Relaxed structures: amorphous SiO2/HfO2 with an oxide layer of 75% Li and 25% Ti

Each slab has the added oxide between SiO2 below and HfO2 above. Learned potentials melted, quenched and relaxed it. DFT then relaxed only its middle, for up to 12 steps.

A slab (Hf24Li6O103Si24Ti2), relaxed in r2SCAN:
159
Lattice="10.5 0 0 0 10.5 0 0 0 28" pbc="T T F"
O 0.8 4.905 5.377
O 2.121 7.28 5.361
O 0.813 2.128 5.722
O 10.127 7.461 5.732
O 3.674 9.359 5.666
O 4.831 1.484 5.77
O 3.021 3.514 5.838
Si 0.868 6.426 5.944
O 6.137 9.443 6.001
Si 1.425 3.586 6.125
O 0.05 10.174 6.135
Si 4.831 10.38 6.245
Si 3.241 7.932 6.333
Si 4.372 2.923 6.526
O 5.405 4.219 6.511
O 4.287 6.705 6.517
Si 9.913 8.779 6.685
O 6.742 6.724 6.753
Si 0.687 0.964 6.872
O 8.355 8.876 6.915
Si 6.857 8.357 6.997
Si 5.452 5.758 7.124
O 2.126 0.716 7.615
O 1.055 6.288 7.563
O 1.073 3.748 7.701
O 4.603 10.493 7.837
O 2.691 8.242 7.85
O 10.264 1.556 8.096
O 4.023 2.496 8.069
O 0.096 8.623 8.148
Si 3.498 0.993 8.467
Si 1.317 7.613 8.453
O 6.269 8.581 8.483
O 5.309 5.519 8.731
Si 0.381 2.865 8.855
O 1.658 2.505 9.796
O 9.884 3.734 9.803
O 7.001 0.372 9.917
O 5.746 2.828 9.864
Si 5.113 4.377 9.909
Si 6.947 9.194 9.852
O 3.514 0.533 10.015
O 8.386 8.456 10.009
O 3.494 4.43 10.097
O 1.142 7.549 10.051
Si 6.554 1.712 10.77
Si 2.449 3.493 10.846
Ti 10.045 8.317 10.841
O 6.009 8.696 11.091
O 5.745 4.955 11.252
Si 10.258 3.694 11.406
Si 3.005 0.842 11.52
O 7.666 2.636 11.516
O 1.256 4.314 11.593
O 1.503 0.347 11.707
O 3.26 2.429 11.734
O 9.68 9.961 11.737
O 10.197 2.142 11.778
O 5.829 1.105 12.085
Si 0.05 0.683 12.314
O 10.09 7.357 12.257
O 9.222 4.408 12.437
Si 6.139 8.104 12.578
O 3.691 0.043 12.749
Si 5.455 5.174 12.837
O 5.229 6.795 12.837
Si 7.96 3.423 12.907
Li 8.823 6.252 13.24
O 7.601 7.79 13.17
Si 5.179 0.322 13.328
Li 1.304 7.257 13.252
O 6.856 4.503 13.439
Li 9.432 8.994 13.459
O 4.267 4.399 13.561
O 5.743 9.327 13.637
O 10.408 0.713 13.92
Li 2.011 0.3 14.031
O 1.519 8.984 13.969
O 2.206 2.132 14.187
O 8.219 2.431 14.16
O 5.209 1.27 14.647
Hf 3.673 2.938 14.924
O 8.386 9.867 14.979
O 8.608 6.379 15.136
Ti 9.096 0.993 15.2
Li 6.648 2.771 15.209
Hf 7.296 8.027 15.255
O 1.468 6.847 15.359
O 5.712 6.862 15.539
Si 1.576 8.494 15.472
O 5.411 3.677 16.268
O 0.309 9.093 16.345
O 2.952 4.206 16.426
O 2.882 9.024 16.358
O 6.259 9.447 16.488
O 3.485 1.544 16.601
O 10.312 4.296 16.574
O 9.88 1.473 16.761
O 7.06 1.758 16.841
Hf 5.327 0.733 16.901
Hf 1.452 5.528 16.884
Hf 4.922 5.665 16.91
Hf 8.781 5.682 16.942
Li 1.621 0.355 17.191
O 8.149 7.676 17.24
O 6.903 5.265 17.415
O 3.01 6.549 17.626
O 10.431 6.649 17.838
Hf 10.405 2.917 18.142
Hf 6.576 3.321 18.11
Hf 3.242 2.889 18.209
O 5.244 7.275 18.248
Hf 3.386 8.391 18.217
Hf 10.14 8.608 18.153
Hf 6.692 8.628 18.274
O 1.56 1.806 18.404
O 5.069 1.92 18.529
O 8.592 3.928 18.59
O 4.918 9.811 18.612
O 1.485 4.332 18.652
O 4.811 4.438 18.701
O 1.511 9.323 18.704
O 8.496 9.655 18.762
O 3.234 3.156 20.339
O 6.731 3.157 20.341
O 10.233 3.152 20.343
O 3.233 8.404 20.355
O 6.732 8.405 20.355
O 10.232 8.401 20.353
O 3.234 0.43 20.542
O 6.736 0.43 20.544
O 10.234 0.425 20.547
O 3.233 5.682 20.539
O 6.739 5.682 20.544
O 10.236 5.68 20.54
Hf 1.484 4.567 20.825
Hf 4.985 4.57 20.825
Hf 8.486 4.568 20.828
Hf 1.485 9.816 20.838
Hf 4.984 9.817 20.838
Hf 8.483 9.815 20.84
Hf 3.235 1.906 21.924
Hf 6.735 1.906 21.925
Hf 10.235 1.901 21.927
Hf 3.235 7.149 21.934
Hf 10.236 7.148 21.934
Hf 6.736 7.151 21.936
O 1.487 3.196 22.295
O 4.981 3.198 22.295
O 8.48 3.195 22.297
O 1.485 8.443 22.31
O 4.983 8.443 22.31
O 8.48 8.442 22.311
O 1.485 0.758 22.357
O 4.985 0.759 22.355
O 8.485 0.756 22.36
O 1.484 6.002 22.355
O 4.984 6.003 22.354
O 8.49 6.001 22.358

A slab (Hf24Li6O103Si24Ti2), relaxed in r2SCAN:
159
Lattice="10.5 0 0 0 10.5 0 0 0 28" pbc="T T F"
O 8.537 1.519 5.383
O 7.627 9.33 5.419
O 7.318 6.586 5.485
O 9.685 7.836 5.615
O 0.241 3.421 5.726
O 8.149 4.062 5.658
O 1.026 5.926 5.889
Si 9.214 2.897 6.042
O 5.529 4.662 6.03
Si 8.112 7.9 6.049
Si 7.677 0.293 6.114
Si 7.079 5.138 6.219
O 2.837 4.144 6.277
O 6.146 0.677 6.547
Si 1.261 4.443 6.527
Si 0.442 7.311 6.468
O 1.574 8.473 6.734
Si 4.309 4.074 6.955
O 4.557 2.524 7.268
O 8.451 0.153 7.531
O 9.367 2.627 7.64
O 7.882 7.853 7.67
O 7.405 5.312 7.811
Si 5.653 1.527 7.866
O 10.353 6.924 7.918
O 3.285 7.091 8.031
O 0.984 4.418 8.146
Si 2.449 8.462 8.117
Si 8.473 1.536 8.4
O 4.376 4.827 8.39
O 7.002 2.208 8.47
O 3.362 9.729 8.465
Si 7.291 6.694 8.659
O 5.745 7.101 8.807
Si 4.351 6.326 8.966
O 5.071 0.834 9.209
O 1.445 8.42 9.382
Si 0.248 7.359 9.454
Si 0.752 4.466 9.712
O 8.961 1.312 9.923
Si 3.982 10.342 9.864
O 7.851 6.345 10.111
O 9.925 3.693 10.185
O 0.679 6 10.188
O 2.044 3.912 10.519
O 3.865 6.165 10.458
O 9.682 8.012 10.462
O 2.929 0.634 10.835
O 4.756 9.249 10.794
Si 9.642 2.321 11.015
Si 8.662 7.072 11.314
O 0.578 1.677 11.381
Li 6.684 3.237 11.766
Si 4.369 5.694 11.921
Si 1.996 1.27 12.014
Si 2.091 4.097 12.126
O 5.218 4.362 12.112
O 7.743 8.091 12.119
O 8.656 2.621 12.27
O 9.201 5.918 12.283
Si 4.71 8.708 12.346
O 4.922 7.098 12.474
O 2.831 2.68 12.569
O 2.937 5.363 12.668
O 0.637 4.186 12.768
O 3.306 9.108 12.955
O 5.893 9.27 13.342
O 1.66 0.537 13.386
Si 10.239 5.408 13.449
O 6.326 2.553 13.611
Li 2.264 7.427 13.555
Si 7.212 8.334 13.621
Ti 4.615 3.035 13.923
O 0.65 6.58 13.953
Hf 8.178 2.84 14.299
O 6.796 6.886 14.261
O 8.387 9.076 14.444
O 9.383 4.54 14.543
Hf 2.917 10.218 14.702
O 3.961 1.545 14.841
O 4.65 4.47 14.963
O 8.625 1.15 15.182
O 2.659 8.322 15.298
Ti 6.319 5.683 15.521
Li 1.016 7.047 15.637
Li 0.868 2.017 15.705
O 7.266 4.021 15.738
Si 8.408 10.103 15.719
O 1.764 0.326 16.252
O 6.981 9.9 16.42
O 7.52 6.392 16.72
O 2.217 3.034 16.797
O 5.001 6.363 16.759
O 9.609 9.823 16.786
O 4.314 9.965 16.796
O 9.965 3.031 16.867
O 2.393 6.294 16.938
O 10.186 6.397 16.893
Hf 8.961 4.809 17.045
O 4.766 2.942 17.112
Hf 3.541 8.027 17.075
Hf 3.449 1.332 17.257
Hf 3.48 4.614 17.325
Li 8.901 1.486 17.486
Li 8.86 8.042 17.551
O 1.989 8.453 18.212
O 7.228 1.292 18.255
Hf 0.594 10.027 18.311
Hf 6.148 9.993 18.252
Hf 0.834 2.951 18.446
O 7.373 4.577 18.417
Hf 6.185 2.929 18.506
Hf 0.915 6.508 18.46
Hf 6.292 6.568 18.483
O 2.019 1.187 18.645
O 7.252 8.293 18.589
O 2.055 4.644 18.759
O 4.763 8.11 18.781
O 4.759 1.12 18.877
O 10.043 1.222 18.897
O 10.024 4.748 18.863
O 4.788 4.815 18.888
O 10.139 8.218 18.938
O 0.688 2.957 20.546
O 5.935 2.962 20.525
O 0.686 6.462 20.549
O 5.933 6.466 20.528
O 0.687 9.964 20.547
O 5.933 9.973 20.524
O 3.406 2.964 20.729
O 8.66 2.959 20.733
O 3.404 6.466 20.726
O 8.661 6.462 20.736
O 3.404 9.965 20.727
O 8.66 9.961 20.731
Hf 4.523 1.215 21.008
Hf 9.778 1.21 21.028
Hf 4.522 4.715 21.009
Hf 9.775 4.71 21.031
Hf 4.521 8.217 21.007
Hf 9.776 8.213 21.03
Hf 1.942 2.961 22.128
Hf 7.183 2.96 22.114
Hf 1.942 6.463 22.128
Hf 7.183 6.463 22.115
Hf 1.942 9.963 22.129
Hf 7.184 9.964 22.113
O 0.647 1.214 22.505
O 3.091 1.212 22.545
O 5.891 1.219 22.485
O 8.333 1.209 22.547
O 0.645 4.712 22.505
O 3.09 4.714 22.543
O 5.89 4.717 22.482
O 8.329 4.71 22.546
O 0.646 8.214 22.505
O 3.091 8.213 22.544
O 5.891 8.222 22.478
O 8.331 8.213 22.548

A slab (Hf24Li6O103Si24Ti2), relaxed in r2SCAN:
159
Lattice="10.5 0 0 0 10.5 0 0 0 28" pbc="T T F"
O 0.289 7.352 5.349
O 8.168 8.371 5.347
O 7.539 0.433 5.507
O 5.524 9.154 5.479
O 8.546 5.795 5.556
O 2.95 8.216 5.553
O 7.878 3.098 5.883
Si 9.219 7.242 5.881
Si 7.068 9.426 5.949
O 3.415 0.221 6.209
Si 4.06 9.236 6.208
O 9.895 1.526 6.276
O 10.325 4.081 6.254
Si 1.636 7.568 6.275
Si 8.265 1.59 6.384
O 1.94 2.366 6.402
Si 8.732 4.411 6.375
Si 0.412 2.685 6.819
O 2.099 6.208 7.048
Si 2.875 1.327 7.253
O 9.375 7.399 7.499
O 1.203 8.597 7.465
O 7.112 9.356 7.581
O 4.313 8.902 7.759
O 4.19 2.051 7.899
O 8.316 4.594 7.919
O 7.849 1.303 7.963
O 9.588 9.929 8.213
Si 10.303 8.498 8.262
O 1.874 0.763 8.443
O 0.317 2.795 8.447
O 5.764 4.244 8.448
O 3.12 4.274 8.473
Si 2.657 5.803 8.522
Si 8.041 10.284 8.548
Si 4.426 3.384 8.801
O 3.954 6.67 8.978
Si 7.279 4.209 9.109
Si 3.999 8.301 9.236
Si 0.945 1.669 9.414
O 1.507 5.822 9.623
O 0.092 8.249 9.818
O 7.469 2.864 9.999
O 2.648 8.729 9.982
O 7.546 0.089 10.07
O 10.298 0.923 10.233
O 7.385 5.465 10.171
O 5.223 8.466 10.288
O 1.951 2.377 10.437
O 4.564 3.128 10.368
Li 5.58 6.19 10.393
Si 7.468 1.507 10.935
Si 1.29 8.576 10.897
O 9.915 5.375 11.028
Si 0.991 5.691 11.151
Si 8.425 5.87 11.415
O 8.415 7.485 11.537
O 1.075 9.938 11.719
Si 10.214 0.528 11.846
O 6.032 1.538 11.814
O 1.309 7.172 11.778
Si 4.904 2.771 11.903
Si 5.355 8.358 11.942
O 8.717 1.598 11.959
Si 1.927 2.801 11.98
O 1.653 4.428 11.972
O 5.668 6.786 12.213
O 6.663 9.246 12.396
O 9.299 9.787 12.471
O 3.42 2.441 12.56
O 0.682 1.877 12.658
O 5.591 3.962 12.675
Si 8.188 8.651 12.671
O 4.08 8.891 12.746
O 8.022 5.12 12.771
Li 8.41 3.127 13.255
Li 6.201 0.199 13.687
Hf 6.212 5.519 13.835
O 2.925 6.443 14.088
O 8.106 7.886 14.097
Li 9.187 6.521 14.738
Hf 3.774 8.273 14.672
O 9.033 2.324 14.805
O 1.706 3.699 14.835
O 7.701 10.416 14.803
O 1.129 0.315 14.924
Hf 0.448 2.139 14.893
Ti 3.028 4.979 15.043
O 5.409 7.103 15.05
O 4.849 4.586 15.158
O 5.213 9.659 15.274
O 7.522 5.38 15.352
Hf 6.942 8.706 15.686
O 2.636 8.827 16.152
Li 4.904 0.673 16.436
Hf 8.256 0.944 16.372
O 9.807 6.863 16.561
O 6.496 1.796 16.669
O 3.191 5.8 16.692
O 10.401 1.447 16.812
Hf 1.587 10.366 16.798
O 3.122 1.239 16.9
Hf 5.393 5.753 16.964
Hf 8.41 5.559 17.197
O 6.76 7.185 17.166
O 7.753 9.662 17.251
O 9.647 4.093 17.525
O 6.742 4.5 17.831
O 0.291 9.372 17.9
O 4.322 3.641 18.116
Hf 6.366 2.636 18.449
O 1.736 3.578 18.407
Hf 10.355 7.586 18.365
Ti 3.161 2.128 18.481
Hf 10.359 2.585 18.496
Hf 2.926 5.191 18.576
O 8.349 1.797 18.688
Li 7.128 8.224 18.724
O 4.696 6.194 18.829
O 1.491 1.175 18.93
O 1.387 6.443 18.931
O 8.606 6.654 18.937
O 4.864 1.316 18.965
O 3.154 2.56 20.589
O 6.65 2.557 20.588
O 10.153 2.555 20.588
O 3.146 7.808 20.584
O 6.653 7.805 20.586
O 10.155 7.805 20.586
O 3.153 0.034 20.78
O 6.653 0.03 20.778
O 10.153 0.029 20.777
O 3.152 5.282 20.779
O 6.653 5.28 20.779
O 10.153 5.277 20.775
Hf 1.404 1.15 21.071
Hf 8.403 1.147 21.07
Hf 4.904 1.15 21.072
Hf 1.402 6.399 21.068
Hf 4.902 6.397 21.067
Hf 8.405 6.397 21.068
Hf 3.152 3.814 22.172
Hf 6.652 3.812 22.171
Hf 10.153 3.813 22.17
Hf 3.151 9.062 22.168
Hf 6.652 9.062 22.167
Hf 10.153 9.062 22.169
O 1.403 2.522 22.543
O 4.903 2.523 22.544
O 8.402 2.521 22.54
O 1.402 7.771 22.541
O 4.899 7.772 22.535
O 8.405 7.771 22.538
O 1.401 4.964 22.597
O 4.902 4.964 22.597
O 8.404 4.963 22.598
O 1.401 10.213 22.598
O 4.903 10.212 22.597
O 8.402 10.212 22.597

A slab (Hf24Li6O103Si24Ti2), relaxed in r2SCAN:
159
Lattice="10.5 0 0 0 10.5 0 0 0 28" pbc="T T F"
O 8.62 4.161 5.396
O 5.714 4.137 5.588
O 0.747 5.16 5.554
O 2.702 7.331 5.681
O 5.277 7.773 5.867
O 3.892 2.138 6.016
O 7.341 6.293 6.005
Si 7.195 4.681 6.066
Si 10.064 4.243 6.215
O 3.81 9.864 6.193
O 3.202 4.806 6.304
Si 2.022 5.938 6.271
Si 4.367 3.67 6.438
Si 3.845 8.242 6.435
O 0.061 2.708 6.564
Si 6.628 7.547 6.721
O 7.486 8.92 6.654
O 9.301 0.423 6.834
Si 3.911 0.792 6.974
Si 8.727 9.537 7.485
O 7.202 4.192 7.604
O 9.757 8.275 7.567
Si 9.943 1.676 7.689
O 9.688 4.899 7.667
O 1.394 6.51 7.653
O 2.667 0.768 7.984
O 5.21 1.019 7.97
O 4.679 3.568 8.028
O 3.847 7.892 8.039
O 6.277 7.185 8.288
Si 0.535 7.675 8.374
Si 8.517 4.153 8.524
O 8.979 2.593 8.64
O 1.433 8.998 8.617
O 0.371 0.977 8.82
O 8.257 10.079 8.935
Si 1.675 0.043 9.021
Si 5.148 2.332 8.956
Si 4.896 7.31 9.146
O 6.594 2.416 9.664
O 10.461 6.908 9.661
O 4.397 5.917 9.82
O 8.11 4.782 9.956
O 4.083 2.275 10.149
O 4.972 8.352 10.418
O 2.177 0.183 10.533
Si 8.276 9.767 10.521
O 1.977 5.697 10.825
Si 0.44 6.094 10.971
O 8.121 8.186 10.972
Si 7.077 1.958 11.144
O 7.303 0.361 11.204
Si 3.544 5.68 11.193
O 10.185 4.727 11.352
O 9.718 9.843 11.411
Si 8.608 4.363 11.457
O 8.438 2.724 11.579
Si 4.353 2.717 11.68
O 3.986 4.275 11.862
Si 4.583 8.339 12.048
Si 2.548 0.307 12.108
O 5.879 2.42 12.125
O 0.04 7.209 12.099
Si 9.371 8.334 12.078
O 3.743 6.913 12.217
O 3.485 9.516 12.405
O 3.412 1.704 12.489
O 7.867 5.034 12.715
Li 10.051 0.688 12.946
O 1.349 0.615 13.087
O 5.785 8.396 13.052
Li 1.891 2.438 13.359
Li 7.007 7.037 13.438
O 8.639 8.482 13.51
O 1.491 4.217 13.661
Li 1.817 7.337 13.759
O 0.58 8.621 14.249
Hf 7.842 4.397 14.738
Si 9.655 9.082 14.715
Li 6.04 9.151 14.742
O 9.505 0.205 14.783
O 9.53 3.005 14.941
O 6.674 2.856 15.029
Ti 0.502 4.235 15.023
O 9.673 5.627 14.974
Li 2.045 9.394 14.974
O 6.796 6.14 15.196
O 2.87 7.675 15.264
O 9.106 8.44 16.091
O 6.97 10.182 16.063
O 1.258 2.706 16.204
Hf 9.982 1.474 16.309
O 1.236 0.122 16.539
O 4.358 0.214 16.535
Hf 6.163 1.571 16.46
O 4.314 2.764 16.486
O 1.169 5.254 16.536
O 8.074 4.747 16.796
O 4.524 5.631 16.786
Hf 9.585 6.468 16.863
Hf 2.705 6.699 16.859
Hf 2.812 1.513 16.998
Ti 6.343 6.355 16.998
O 8.136 1.759 17.071
O 5.702 8.085 17.265
O 0.684 7.567 17.442
Hf 7.82 9.311 17.66
O 7.947 7.249 17.801
Hf 4.513 4.054 18.113
O 2.965 8.216 18.142
Hf 1.099 9.352 18.149
Hf 4.55 9.462 18.123
O 10.066 2.658 18.177
O 6.188 2.767 18.189
Hf 1.089 4.003 18.204
Hf 8.129 3.463 18.288
O 9.683 10.159 18.285
O 2.746 2.811 18.49
O 2.77 0.167 18.636
O 2.746 5.323 18.649
O 6.228 5.287 18.617
O 9.877 5.269 18.599
O 6.305 10.441 18.62
O 1.031 4.114 20.269
O 4.529 4.119 20.266
O 8.037 4.114 20.268
O 1.034 9.363 20.276
O 4.533 9.367 20.274
O 8.042 9.362 20.277
O 1.03 1.391 20.471
O 4.531 1.393 20.466
O 8.034 1.389 20.47
O 1.032 6.641 20.469
O 4.534 6.645 20.461
O 8.034 6.642 20.466
Hf 2.783 5.531 20.75
Hf 6.282 5.532 20.749
Hf 2.78 0.279 20.759
Hf 6.281 0.28 20.758
Hf 9.783 0.277 20.762
Hf 9.783 5.529 20.754
Hf 1.03 2.868 21.856
Hf 4.53 2.869 21.85
Hf 8.032 2.866 21.855
Hf 1.034 8.114 21.861
Hf 4.535 8.115 21.856
Hf 8.036 8.113 21.86
O 2.78 4.163 22.225
O 6.279 4.162 22.22
O 9.781 4.162 22.23
O 2.782 9.411 22.232
O 6.285 9.411 22.23
O 9.786 9.409 22.239
O 2.781 1.723 22.281
O 6.279 1.722 22.279
O 9.78 1.72 22.285
O 2.787 6.968 22.278
O 6.283 6.969 22.277
O 9.782 6.967 22.282

A slab (Hf24Li6O103Si24Ti2), relaxed in r2SCAN:
159
Lattice="10.5 0 0 0 10.5 0 0 0 28" pbc="T T F"
O 6.755 5.609 5.415
O 3.919 6.022 5.406
O 9.316 6.219 5.423
O 10.026 8.776 5.422
O 8.464 3.611 5.59
O 1.366 6.71 5.588
O 8.96 0.891 5.804
Si 8.218 5.173 5.989
Si 10.4 7.28 5.99
O 2.693 2.35 6.102
Si 5.292 5.45 6.089
O 5.055 3.831 6.156
O 0.951 0.298 6.269
Si 9.948 10.167 6.272
Si 2.692 6.386 6.44
Si 8.991 2.382 6.509
O 4.995 1.237 6.797
Si 4.161 2.634 6.774
O 0.071 2.704 6.781
Si 1.38 1.749 6.868
O 3.12 7.67 7.334
O 5.299 9.043 7.408
O 2.547 5.173 7.533
O 5.401 6.365 7.456
O 8.339 5.241 7.608
O 10.437 7.407 7.62
O 9.418 9.768 7.77
Si 5.199 0.071 7.923
O 8.08 2.36 7.863
Si 4.609 7.704 7.991
O 3.86 3.095 8.296
O 1.715 1.569 8.431
O 6.625 0.3 8.63
Si 9.597 8.398 8.62
O 3.906 0.121 8.901
Si 3.162 4.442 8.861
O 8.208 7.57 8.889
Si 8.342 5.941 9.049
O 1.739 9.426 9.136
Si 7.553 1.49 9.241
Si 2.415 0.389 9.294
O 4.924 7.55 9.588
O 1.787 4.335 9.734
Li 10.331 2.067 9.754
O 4.315 5.094 9.759
O 6.987 5.529 9.842
O 9.694 5.518 9.921
O 8.835 0.991 10.014
O 1.506 6.903 10.078
O 10.103 8.663 10.146
O 6.511 2.268 10.326
Si 5.476 6.107 10.286
Si 1.214 8.454 10.327
Si 0.81 5.402 10.497
O 2.321 0.924 10.784
O 10.318 3.234 11.147
Li 8.684 4.227 11.258
Li 8.977 10.238 11.419
O 1.731 9.1 11.727
O 5.516 6.318 11.839
Si 6.225 2.05 11.951
Si 1.817 0.186 12.147
O 0.98 5.476 12.08
Li 4.622 7.946 12.147
O 6.563 0.509 12.292
O 0.357 0.869 12.411
Si 0.383 2.579 12.485
O 4.714 2.419 12.562
O 7.338 3.026 12.637
O 7.894 8.822 12.589
O 1.975 2.876 12.758
O 8.503 5.172 13.071
O 2.927 0.525 13.262
Si 3.295 2.147 13.428
Li 5.653 5.396 13.409
Ti 1.612 6.735 13.364
Hf 8.755 7.177 13.419
O 3.33 7.438 13.423
O 0.08 7.758 13.367
Si 6.793 9.775 13.358
O 5.402 8.987 13.563
O 9.865 2.96 13.697
Si 8.393 3.675 13.746
Ti 4.552 7.803 14.836
O 7.349 10.289 14.763
O 1.619 6.008 14.884
O 3.286 2.58 14.961
O 5.622 6.425 14.965
O 7.796 3.53 15.2
O 8.267 7.162 15.203
O 3.361 7.93 16.271
O 5.746 8.489 16.476
Hf 2.149 3.181 16.568
O 3.364 4.925 16.64
O 5.773 1.377 16.67
O 0.983 1.509 16.676
O 0.754 4.685 16.742
O 0.717 8.16 16.72
Hf 7.029 10.17 16.729
Hf 7.051 6.776 16.751
Hf 1.95 6.513 16.897
Hf 7.134 2.928 17.008
O 6.29 4.825 16.968
Li 1.638 9.984 17.065
O 8.389 1.065 17.155
O 8.151 8.694 17.461
O 8.744 6.277 17.795
O 3.368 10.121 18.026
Hf 10.125 1.462 18.127
O 3.416 2.857 18.058
O 8.74 3.269 18.117
Hf 4.426 8.364 18.149
Hf 4.638 4.89 18.174
Hf 9.927 8.179 18.165
Hf 4.546 1.213 18.289
Hf 9.998 4.794 18.277
O 3.359 6.645 18.473
O 5.886 6.731 18.58
O 0.273 10.073 18.626
O 5.892 3.033 18.716
O 0.684 6.525 18.707
O 5.92 10.07 18.65
O 0.731 3.093 18.76
O 4.723 1.33 20.338
O 9.973 1.335 20.336
O 4.726 4.83 20.339
O 9.976 4.836 20.337
O 4.728 8.336 20.341
O 9.98 8.328 20.339
O 1.998 1.329 20.532
O 7.247 1.331 20.535
O 2.001 4.83 20.534
O 7.251 4.832 20.533
O 2.006 8.329 20.532
O 7.253 8.329 20.534
Hf 0.883 3.08 20.819
Hf 6.133 3.081 20.822
Hf 0.885 6.581 20.823
Hf 6.137 6.58 20.823
Hf 0.886 10.078 20.819
Hf 6.134 10.079 20.823
Hf 3.469 1.329 21.921
Hf 8.718 1.331 21.92
Hf 3.469 4.828 21.922
Hf 8.72 4.831 21.922
Hf 3.472 8.329 21.924
Hf 8.722 8.329 21.923
O 2.32 3.078 22.348
O 4.76 3.08 22.291
O 7.57 3.082 22.349
O 10.01 3.083 22.288
O 4.763 6.578 22.292
O 10.014 6.58 22.294
O 2.321 10.078 22.348
O 4.763 10.081 22.296
O 7.572 10.079 22.349
O 10.012 10.082 22.287
O 2.322 6.58 22.352
O 7.573 6.58 22.351

A slab (Hf24Li6O103Si24Ti2), relaxed in r2SCAN:
159
Lattice="10.5 0 0 0 10.5 0 0 0 28" pbc="T T F"
O 10.116 6.56 5.338
O 10.09 9.16 5.268
O 9.346 1.275 5.352
O 9.196 4.045 5.484
O 2.081 8.043 5.577
Si 0.441 7.893 5.849
O 7.469 5.895 6.018
Si 9.2 10.285 6.044
Si 9.087 5.543 6.129
O 7.614 9.796 6.14
O 4.703 9.292 6.168
O 5.853 1.203 6.334
Si 9.341 2.633 6.273
O 4.55 5.86 6.325
Si 3.198 8.731 6.65
Si 6.062 10.117 6.679
O 5.995 3.833 6.795
Si 6.083 5.442 6.791
O 0.166 2.857 7.175
O 2.293 9.936 7.244
Si 6.465 2.39 7.277
O 8.076 2.392 7.253
O 10.027 10.475 7.449
Si 3.392 6.002 7.526
O 0.282 7.858 7.491
O 1.754 5.787 7.592
O 9.614 5.577 7.706
O 3.493 7.612 7.802
Si 1.002 10.329 8.144
O 6.267 6.156 8.234
Si 0.398 6.431 8.301
O 6.15 9.936 8.296
O 3.85 4.76 8.496
O 1.461 1.271 8.725
Si 0.568 2.601 8.717
O 6.029 2.026 8.795
O 1.473 3.75 9.381
Si 5.195 5.579 9.38
O 0.922 9.373 9.399
Si 5.857 0.497 9.512
O 9.781 2.334 9.665
Li 4.523 2.94 9.866
O 0.556 6.59 9.88
O 4.388 0.632 10.234
O 5.853 4.392 10.24
O 4.794 6.816 10.299
O 6.839 10.493 10.666
O 2.763 8.308 10.881
Si 1.5 9.288 10.871
Si 1.843 3.637 10.967
O 3.031 2.515 11.097
O 8.395 3.938 11.112
Si 9.501 2.725 11.237
O 1.933 0.21 11.441
O 2.648 4.949 11.368
Si 0.158 6.983 11.425
Si 3.367 0.983 11.517
Si 6.871 4.191 11.549
O 9.162 6.461 11.499
Si 4.118 7.691 11.501
O 0.463 3.34 11.742
O 0.23 8.629 11.652
O 5.09 8.906 11.934
O 7.59 8.337 12.01
Si 6.557 9.602 12.014
O 8.955 1.563 12.15
O 6.299 2.903 12.273
O 6.824 5.655 12.349
Si 7.984 6.842 12.51
Li 9.122 10.209 12.479
O 1.085 6.437 12.6
Si 2.515 5.679 12.844
O 3.734 6.789 12.765
O 3.892 0.753 12.998
O 7.012 0.015 13.24
Ti 7.169 2.097 13.803
O 8.4 6.758 14.03
O 2.587 4.776 14.09
Ti 2.925 0.336 14.633
O 8.726 2.51 14.665
O 6.427 3.811 14.669
O 1.623 1.56 14.845
O 2.451 9.144 14.954
Li 6.604 10.111 15.029
Hf 7.028 5.7 15.082
O 6.151 1.451 15.172
O 6.046 7.393 15.422
Li 3.35 5.209 15.58
O 3.646 0.916 16.208
Hf 9.289 3.169 16.417
O 8.41 4.99 16.384
Hf 5.753 2.923 16.51
Hf 2.029 2.481 16.569
O 0.705 4.113 16.607
O 3.789 3.6 16.831
O 5.913 5.062 16.764
Hf 2.151 8.283 16.823
O 0.535 9.52 16.792
O 7.228 9.852 16.765
O 3.073 6.423 16.966
O 4.144 8.93 17.064
O 0.04 1.776 17.224
Hf 6.12 8.184 17.239
Li 9.506 8.286 17.337
O 7.682 2.381 17.381
O 0.569 7.072 17.578
O 7.906 7.248 17.708
O 5.405 1.533 18.092
Hf 3.986 0.063 18.194
Hf 4.186 5.401 18.25
Hf 0.528 0.194 18.316
Hf 7.331 0.519 18.316
O 2.378 1.479 18.323
Hf 0.597 5.302 18.266
Hf 7.384 5.467 18.297
O 5.582 6.777 18.625
O 2.235 9.403 18.746
Li 3.947 2.695 18.828
O 9.261 4.49 18.762
O 9.158 10.024 18.796
O 5.706 4.092 18.905
O 2.34 4.443 18.878
O 5.814 9.641 18.88
O 0.482 0.297 20.477
O 3.994 0.292 20.481
O 7.494 0.297 20.479
O 0.477 5.545 20.474
O 3.993 5.542 20.476
O 7.482 5.548 20.477
O 0.483 3.022 20.668
O 3.986 3.016 20.666
O 7.483 3.021 20.67
O 0.488 8.272 20.663
O 3.991 8.269 20.669
O 7.489 8.27 20.674
Hf 2.234 4.135 20.955
Hf 5.735 4.139 20.96
Hf 9.232 4.14 20.958
Hf 2.239 9.388 20.96
Hf 5.742 9.387 20.963
Hf 9.239 9.392 20.961
Hf 0.483 1.555 22.059
Hf 3.987 1.554 22.06
Hf 7.486 1.554 22.06
Hf 0.485 6.805 22.054
Hf 3.988 6.802 22.058
Hf 7.488 6.802 22.061
O 2.236 0.263 22.428
O 5.742 0.264 22.432
O 9.239 0.264 22.434
O 2.235 5.512 22.42
O 5.737 5.512 22.433
O 9.232 5.513 22.43
O 2.235 2.704 22.485
O 5.732 2.705 22.489
O 9.234 2.706 22.487
O 2.236 7.952 22.486
O 5.736 7.954 22.491
O 9.242 7.955 22.487
